Relaxed point defects in KTlO2 (R-3m)

Each is one defect in a periodic cell, named by the atoms that it adds and removes. Nearby atoms may have rearranged, and its site needn't be the most stable one. Unless it was free, the lattice is the bulk crystal's, which may come from another functional.

Tl in place of one O atom (K16O31Tl17, charge -3), loosely relaxed in r2SCAN:
64
Lattice="6.8974 -3.9822 -6.0993 0 7.9645 -6.0993 6.8974 3.9822 6.0993" pbc="T T T"
K 6.901 3.993 -12.136
O 6.902 1.817 -10.487
Tl 6.892 3.993 -7.398
K 3.503 2.025 -6.18
K 6.903 7.874 -6.188
K 6.904 1.543 -5.962
K 4.754 5.168 -5.964
K 9.037 5.161 -5.964
O 3.421 0.06 -4.311
O 10.383 0.059 -4.311
O 1.764 2.951 -4.313
O 12.042 2.95 -4.313
O 6.902 5.989 -4.252
O 5.246 8.952 -4.319
O 8.558 8.954 -4.319
O 5.153 2.968 -4.241
O 8.651 2.967 -4.244
O 6.901 -0.033 -4.139
O 3.425 5.998 -4.128
O 10.375 5.997 -4.138
Tl 6.902 -1.97 -3.123
Tl 6.902 3.972 -3.121
Tl 1.773 6.972 -3.069
Tl 12.026 6.971 -3.078
Tl 5.125 0.988 -3.004
Tl 8.677 0.988 -3.006
Tl 3.433 3.936 -3.002
Tl 10.37 3.936 -3.004
Tl 5.213 7.006 -3.012
Tl 8.588 7.007 -3.013
O 6.901 2.006 -1.873
O 5.206 4.956 -1.87
O 8.597 4.956 -1.872
O 4.998 -0.889 -1.821
O 8.801 -0.89 -1.825
O 3.428 1.969 -1.828
O 10.371 1.969 -1.829
O 1.753 4.747 -1.81
O 12.048 4.752 -1.814
O 6.9 7.991 -1.827
O 3.701 8.07 -1.804
O 10.102 8.068 -1.805
K 3.406 6.006 -0.08
K 3.425 0.015 -0.014
K 10.375 0.013 -0.016
K 1.74 2.943 -0.008
K 12.061 2.944 -0.011
K 5.179 2.978 -0.021
K 8.623 2.979 -0.021
K 6.902 5.979 -0.022
K 5.235 8.996 0
K 8.565 8.994 -0.002
O 1.925 1.102 1.674
O 11.876 1.102 1.672
O 6.902 3.989 1.777
Tl 3.468 1.99 2.993
Tl 6.901 2 2.998
Tl 10.335 1.991 2.992
Tl 5.188 4.979 3
Tl 8.614 4.98 3
Tl 6.902 7.976 3
O 5.219 3.014 4.199
O 8.582 3.014 4.2
O 6.9 5.935 4.201

Tl in place of one O atom (K16O31Tl17, charge +2, atomic moments summing to 0.8 μB), loosely relaxed in r2SCAN:
64
Lattice="6.8974 -3.9822 -6.0993 0 7.9645 -6.0993 6.8974 3.9822 6.0993" pbc="T T T"
O 6.904 2.116 -10.172
O 5.282 4.907 -10.169
O 8.52 4.904 -10.166
Tl 6.901 -0.028 -9.111
Tl 3.441 5.976 -9.112
Tl 10.361 5.976 -9.11
Tl 6.894 4.047 -8.406
K 6.901 1.971 -6.083
K 5.129 5.005 -6.061
K 8.669 5.003 -6.064
K 0.005 7.96 -6.089
O 6.901 0.224 -4.407
O 3.614 5.88 -4.387
O 10.186 5.877 -4.39
O 5.183 2.998 -4.272
O 8.619 2.997 -4.272
O 6.9 5.961 -4.273
O 3.464 -0.014 -4.204
O 10.34 -0.014 -4.204
O 1.729 3 -4.203
O 12.076 2.998 -4.204
O 5.16 8.947 -4.198
O 8.642 8.947 -4.2
Tl 6.902 -1.449 -3.205
Tl 2.127 6.712 -3.217
Tl 11.671 6.708 -3.219
Tl 6.901 3.981 -3.059
Tl 5.109 1.089 -3.035
Tl 8.693 1.089 -3.035
Tl 3.494 3.889 -3.034
Tl 10.307 3.888 -3.035
Tl 5.273 6.97 -3.04
Tl 8.527 6.97 -3.041
Tl 6.901 9.971 -3.019
O 5.173 -0.943 -1.854
O 8.628 -0.942 -1.854
O 6.9 1.983 -1.89
O 1.767 4.971 -1.863
O 5.168 4.983 -1.887
O 8.632 4.983 -1.888
O 12.034 4.967 -1.863
O 3.46 7.907 -1.872
O 10.338 7.908 -1.873
O 3.429 1.986 -1.813
O 10.372 1.985 -1.814
O 6.9 7.969 -1.821
K 3.456 0.044 -0.004
K 6.9 0.044 0.026
K 10.347 0.042 -0.005
K 1.765 2.981 -0.007
K 5.195 2.992 0.027
K 8.609 2.993 0.027
K 12.04 2.978 -0.008
K 3.488 5.945 0.028
K 6.903 5.945 0.029
K 10.315 5.945 0.027
K 5.192 8.911 -0.021
K 8.61 8.912 -0.022
O 6.902 3.974 1.888
Tl 5.196 4.96 3.079
Tl 8.607 4.96 3.079
O 5.169 2.97 4.28
O 8.633 2.97 4.279
O 6.902 5.971 4.28

Tl in place of one O atom (K16O31Tl17, charge -2, atomic moments summing to 0.8 μB), loosely relaxed in r2SCAN:
64
Lattice="6.8974 -3.9822 -6.0993 0 7.9645 -6.0993 6.8974 3.9822 6.0993" pbc="T T T"
K 6.894 3.96 -12.137
O 6.915 1.803 -10.459
O 8.719 5.084 -10.468
Tl 6.94 4.121 -7.542
K 6.898 7.902 -6.162
K 6.898 1.659 -6.011
K 4.799 5.138 -5.956
K 9.025 5.151 -5.93
O 5.065 -2.858 -4.38
O 3.431 0.036 -4.289
O 10.364 0.027 -4.287
O 1.764 2.931 -4.297
O 12.039 2.932 -4.297
O 5.162 2.979 -4.266
O 8.646 2.981 -4.261
O 6.906 5.988 -4.256
O 5.214 8.958 -4.304
O 8.577 8.959 -4.304
O 6.9 0.038 -4.223
O 3.434 5.992 -4.157
O 10.391 6.006 -4.142
Tl 6.883 -1.848 -3.203
Tl 6.904 3.981 -3.108
Tl 1.801 6.885 -3.056
Tl 5.123 1.013 -3.022
Tl 8.674 1.009 -3.021
Tl 3.442 3.923 -3.012
Tl 10.366 3.931 -3.009
Tl 12.017 6.916 -3.036
Tl 5.215 7.004 -3.015
Tl 8.591 7.006 -3.012
O 6.899 2.004 -1.887
O 5.202 4.956 -1.879
O 8.601 4.958 -1.877
O 5.061 -0.902 -1.845
O 8.73 -0.908 -1.844
O 3.441 1.961 -1.828
O 10.356 1.961 -1.831
O 1.764 4.747 -1.815
O 12.043 4.755 -1.817
O 6.9 7.991 -1.835
O 3.681 8.057 -1.807
O 10.123 8.062 -1.809
K 3.424 5.984 -0.069
K 10.374 5.986 -0.069
K 3.413 0.022 0.001
K 10.379 0.027 0.001
K 1.741 2.94 -0.021
K 5.18 2.983 -0.016
K 8.616 2.984 -0.016
K 12.053 2.951 -0.029
K 6.899 5.973 -0.017
K 5.24 8.977 0.009
K 8.571 8.972 0.002
O 6.897 3.976 1.795
Tl 3.457 1.98 3.02
Tl 6.896 2 3.011
Tl 10.332 1.987 3.014
Tl 5.184 4.965 3.011
Tl 8.611 4.966 3.012
Tl 6.901 7.942 3.008
O 5.2 3.006 4.215
O 8.591 3.007 4.214
O 6.898 5.924 4.211

Tl in place of one K atom (K15O32Tl17, charge +2), loosely relaxed in r2SCAN:
64
Lattice="6.8974 -3.9822 -6.0993 0 7.9645 -6.0993 6.8974 3.9822 6.0993" pbc="T T T"
O 6.903 2.176 -10.612
O 5.338 4.887 -10.612
O 8.472 4.892 -10.604
O 6.899 3.986 -8.071
K 5.134 -0.919 -6.1
K 3.452 1.995 -6.103
K 6.901 2.028 -6.116
K 1.769 4.905 -6.102
K 5.205 4.966 -6.118
K 8.598 4.966 -6.118
O 3.406 -0.034 -4.172
O 6.901 0.014 -4.244
O 10.395 -0.036 -4.171
O 1.672 2.97 -4.171
O 5.168 2.985 -4.246
O 8.636 2.985 -4.245
O 12.13 2.967 -4.169
O 3.461 5.971 -4.244
O 6.902 5.986 -4.245
O 10.342 5.972 -4.244
O 5.166 9.02 -4.172
O 8.633 9.021 -4.172
Tl 6.899 -1.994 -3.143
Tl 5.181 1.01 -3.054
Tl 8.619 1.01 -3.053
Tl 0.003 3.986 -3.052
Tl 3.464 3.986 -3.054
Tl 6.901 3.986 -3.054
Tl 10.338 3.986 -3.053
Tl 1.721 6.977 -3.142
Tl 5.182 6.963 -3.054
Tl 8.619 6.963 -3.054
Tl 12.079 6.978 -3.142
Tl 3.443 -1.983 -3.045
Tl 1.721 0.997 -2.966
Tl 12.078 0.994 -2.963
Tl 6.898 9.963 -2.965
O 5.165 -1.048 -1.935
O 8.633 -1.048 -1.935
O 3.459 2.001 -1.863
O 6.9 1.986 -1.862
O 10.341 2 -1.862
O 1.672 5.003 -1.935
O 5.167 4.988 -1.862
O 8.634 4.988 -1.862
O 12.128 5.004 -1.935
O 3.406 8.006 -1.935
O 6.9 7.957 -1.862
O 10.393 8.006 -1.934
Tl 0.004 0.003 -0.002
K 3.535 0.005 -0.002
K 6.9 0.003 -0.004
K 10.266 0.005 -0.002
K 5.203 3.007 0.01
K 8.597 3.007 0.011
K 1.77 3.064 -0.002
K 6.901 5.943 0.011
K 3.452 5.977 -0.003
K 5.135 8.889 -0.003
O 6.901 3.986 1.967
Tl 3.45 1.994 3.046
O 5.333 3.079 4.5
O 8.475 3.076 4.497
O 6.901 5.792 4.506

One K vacancy (K31O64Tl32, charge -1), relaxed in r2SCAN:
127
Lattice="-13.7949 0 0 -6.8974 -11.9467 0 -6.8974 -3.9822 12.1986" pbc="T T T"
K -8.55 -9.084 0
K -5.245 -9.083 -0.001
K -10.346 -5.973 0
K -6.897 -5.993 0.003
K -3.448 -5.973 0
K -8.638 -2.977 0.003
K -5.155 -2.976 0.005
K -12.142 -2.863 0
K -1.652 -2.863 0
K -10.489 0 0
K -6.897 0 0
K -3.306 0 0
O -13.796 -7.965 1.847
O -15.525 -10.955 1.851
O -12.065 -10.955 1.851
O -18.948 -10.94 1.934
O -8.642 -10.939 1.935
O -17.25 -7.968 1.851
O -10.34 -7.969 1.851
O -6.898 -7.965 1.863
O -15.52 -4.971 1.851
O -12.071 -4.971 1.851
O -8.621 -4.978 1.859
O -5.174 -4.977 1.859
O -13.795 -2.015 1.935
O -10.347 -1.991 1.863
O -6.897 -1.992 1.859
O -3.448 -1.99 1.864
Tl -13.795 -9.961 3.034
Tl -15.524 -6.966 3.034
Tl -12.067 -6.967 3.034
Tl -8.621 -6.975 3.046
Tl -5.174 -6.974 3.047
Tl -10.35 -3.978 3.046
Tl -6.897 -3.982 3.049
Tl -3.444 -3.978 3.047
Tl -8.627 -0.994 3.046
Tl -5.167 -0.994 3.047
Tl -22.403 -12.934 3.052
Tl -18.98 -12.935 3.051
Tl -20.692 -9.97 3.051
Tl -17.242 -9.955 3.067
Tl -10.348 -9.954 3.068
Tl -13.795 -3.984 3.068
O -13.795 -11.94 4.236
O -15.512 -8.956 4.236
O -12.078 -8.956 4.236
O -17.238 -5.976 4.237
O -13.795 -5.982 4.236
O -10.352 -5.976 4.236
O -6.898 -5.97 4.239
O -8.62 -2.988 4.239
O -5.175 -2.988 4.239
O -17.23 -11.953 4.259
O -10.358 -11.953 4.259
O -20.691 -11.946 4.279
O -18.967 -8.945 4.259
O -8.622 -8.945 4.259
O -15.531 -2.993 4.259
O -12.058 -2.994 4.259
K -13.796 -13.933 6.095
K -18.961 -10.947 6.105
K -15.515 -10.946 6.1
K -12.073 -10.946 6.099
K -8.625 -10.948 6.104
K -17.237 -7.964 6.1
K -13.795 -7.964 6.099
K -10.353 -7.965 6.099
K -6.897 -7.964 6.099
K -18.964 -4.981 6.095
K -15.516 -4.982 6.099
K -12.074 -4.983 6.099
K -8.629 -4.982 6.094
K -13.794 -1.996 6.104
K -10.346 -1.991 6.099
K -3.449 -1.991 6.099
O -15.532 -12.935 7.94
O -12.059 -12.935 7.94
O -18.968 -6.984 7.94
O -8.623 -6.984 7.94
O -17.232 -3.976 7.94
O -10.359 -3.976 7.94
O -6.899 -3.983 7.92
O -22.414 -12.941 7.96
O -18.97 -12.941 7.96
O -20.692 -9.958 7.96
O -17.238 -9.952 7.963
O -10.351 -9.953 7.962
O -13.795 -9.947 7.963
O -15.512 -6.973 7.963
O -12.077 -6.973 7.963
O -13.795 -3.988 7.962
Tl -20.692 -11.947 9.15
Tl -13.795 -11.945 9.131
Tl -17.242 -5.974 9.13
Tl -10.347 -5.974 9.132
Tl -6.898 -5.959 9.147
Tl -8.609 -2.994 9.147
Tl -5.187 -2.994 9.147
Tl -17.239 -11.95 9.152
Tl -10.351 -11.951 9.152
Tl -18.969 -8.954 9.152
Tl -15.523 -8.962 9.165
Tl -12.066 -8.962 9.165
Tl -8.62 -8.955 9.152
Tl -13.795 -5.968 9.165
Tl -15.525 -2.988 9.152
Tl -12.065 -2.988 9.152
O -24.142 -13.938 10.335
O -20.692 -13.937 10.339
O -17.243 -13.938 10.335
O -13.795 -13.914 10.263
O -22.416 -10.951 10.339
O -18.968 -10.951 10.34
O -15.519 -10.958 10.347
O -12.07 -10.958 10.347
O -20.692 -7.964 10.335
O -17.25 -7.96 10.347
O -10.339 -7.961 10.348
O -18.947 -4.99 10.263
O -15.525 -4.973 10.348
O -12.064 -4.973 10.348
O -8.641 -4.989 10.264
O -13.794 -7.964 10.352
K -22.435 -12.953 12.194
K -18.951 -12.952 12.195
K -20.692 -9.936 12.195
